Relaxed structures: P21/m ZrTe3(001) on Fd-3m MgAl2O4(110)

2 cells of ZrTe3(001) on 1 of MgAl2O4(110), with [100] along [1-10]; the film is strained by +1.5% and −3.6% in the plane and +0.3% along its normal. The learned potential PET-MAD placed the film on the substrate, for up to three pairs of terminations. DFT then relaxed up to 6 Å on each side of the interface, with the rest of the substrate held and the rest of the film rigid, and the same atoms of each slab alone.

The interface (28 Al, 14 Mg, 56 O, 24 Te and 8 Zr atoms), relaxed in r2SCAN+rVV10:
130
Lattice="5.7005 0 0 0 8.0617 0 0 0 53.76" pbc="T T F"
O 3.697 4.549 7.349
O 2.929 1.198 7.554
Al 3.006 3.001 7.682
Mg 2.95 5.984 8.548
O 1.476 2.97 8.612
Mg 5.477 4.125 8.601
Al 1.571 0.89 8.828
O 1.402 7.169 8.757
O 4.378 7.204 8.865
Al 4.166 0.88 8.97
O 4.21 2.736 9.013
O 0.067 0.906 9.889
Al 0.059 6.991 10.041
O 2.78 1.151 10.171
Al 2.868 3.035 10.316
O 2.862 4.902 10.296
O 0.004 5.119 10.269
Mg 0.008 1.99 11.553
O 1.563 3.14 11.61
Al 1.419 5.048 11.576
Al 4.286 5.063 11.59
O 1.259 6.923 11.581
O 4.456 6.942 11.601
O 4.139 3.13 11.662
Mg 2.849 7.974 11.656
O 2.85 4.93 12.864
O 0 5.147 12.864
Al 2.85 3.023 13.017
Al 0 7.054 13.017
O 0 0.899 13.171
O 2.85 1.116 13.171
Al 1.425 1.008 14.443
Al 4.275 1.008 14.443
O 1.578 2.915 14.443
O 4.122 2.915 14.443
Mg 0 4.031 14.443
Mg 2.85 6.046 14.443
O 1.272 7.162 14.443
O 4.429 7.162 14.443
O 0 0.899 15.714
O 2.85 1.116 15.714
Al 2.85 3.023 15.868
Al 0 7.054 15.868
O 2.85 4.93 16.021
O 0 5.147 16.021
Mg 2.85 0 17.293
Mg 0 2.015 17.293
O 1.578 3.131 17.293
O 4.122 3.131 17.293
Al 1.425 5.039 17.293
Al 4.275 5.039 17.293
O 1.272 6.946 17.293
O 4.429 6.946 17.293
O 2.85 4.93 18.565
O 0 5.147 18.565
Al 2.85 3.023 18.718
Al 0 7.054 18.718
O 0 0.899 18.871
O 2.85 1.116 18.871
Al 1.425 1.008 20.143
Al 4.275 1.008 20.143
O 1.578 2.915 20.143
O 4.122 2.915 20.143
Mg 0 4.031 20.143
Mg 2.85 6.046 20.143
O 1.272 7.162 20.143
O 4.429 7.162 20.143
O 0 0.899 21.415
O 2.85 1.116 21.415
Al 2.85 3.023 21.568
Al 0 7.054 21.568
O 2.85 4.93 21.721
O 0 5.147 21.721
O 1.573 3.131 22.944
Mg 2.852 7.975 22.925
Mg 5.7 1.997 23.033
O 4.14 3.14 22.977
Al 4.281 5.045 23.009
Al 1.418 5.055 22.999
O 1.244 6.941 22.991
O 4.443 6.923 23.006
Al 2.854 3.038 24.307
O 2.84 4.911 24.285
O 0.001 5.113 24.319
O 2.91 1.141 24.413
Al 5.651 6.988 24.544
O 5.636 0.908 24.691
Al 1.535 0.882 25.623
O 1.496 2.734 25.609
Al 4.128 0.882 25.745
O 1.317 7.207 25.734
O 4.309 7.162 25.825
O 4.185 2.974 25.92
Mg 0.213 4.116 25.992
Mg 2.756 5.991 26.007
O 2.783 1.167 27.019
Al 2.702 3.002 26.956
O 2.012 4.593 27.209
Te 0.278 6.798 29.408
Te 0.262 2.745 29.472
Te 3.215 6.854 29.692
Te 3.186 2.838 29.826
Zr 4.667 0.745 31.311
Zr 4.675 4.869 31.315
Te 1.81 0.773 32.508
Te 1.813 4.84 32.51
Te 4.677 2.804 33.479
Te 4.678 6.835 33.515
Zr 1.819 2.806 34.697
Zr 1.819 6.837 34.697
Te 3.229 0.793 36.344
Te 3.229 4.824 36.344
Te 0.453 0.786 36.415
Te 0.453 4.817 36.415
Te 4.699 2.795 39.715
Te 4.699 6.826 39.715
Te 1.933 2.83 39.811
Te 1.933 6.861 39.811
Zr 3.343 0.803 41.449
Zr 3.343 4.834 41.449
Te 0.49 0.789 42.642
Te 0.49 4.82 42.642
Te 3.349 2.817 43.643
Te 3.349 6.848 43.643
Zr 0.495 2.806 44.851
Zr 0.495 6.837 44.851
Te 1.907 0.798 46.487
Te 4.81 0.786 46.527
Te 1.907 4.829 46.487
Te 4.81 4.817 46.527

The strained slab of P21/m ZrTe3(001) alone (24 Te and 8 Zr atoms), relaxed in r2SCAN+rVV10:
32
Lattice="5.7005 0 0 0 8.0617 0 0 0 30.24" pbc="T T F"
Te 0.383 2.83 6.591
Te 0.377 6.861 6.58
Te 3.298 2.84 6.721
Te 3.293 6.87 6.732
Zr 4.722 0.821 8.374
Zr 4.722 4.851 8.374
Te 1.868 0.82 9.568
Te 1.868 4.85 9.568
Te 4.727 2.835 10.56
Te 4.728 6.866 10.56
Zr 1.872 2.836 11.756
Zr 1.872 6.866 11.756
Te 3.282 0.823 13.403
Te 3.282 4.853 13.403
Te 0.506 0.816 13.474
Te 0.506 4.847 13.474
Te 4.752 2.825 16.774
Te 4.752 6.855 16.774
Te 1.986 2.859 16.87
Te 1.986 6.89 16.87
Zr 3.396 0.833 18.508
Zr 3.396 4.864 18.508
Te 0.543 0.819 19.701
Te 0.543 4.85 19.701
Te 3.403 2.846 20.701
Te 3.403 6.877 20.701
Zr 0.548 2.836 21.91
Zr 0.548 6.867 21.91
Te 1.96 0.827 23.546
Te 1.96 4.858 23.546
Te 4.863 0.815 23.586
Te 4.863 4.846 23.586
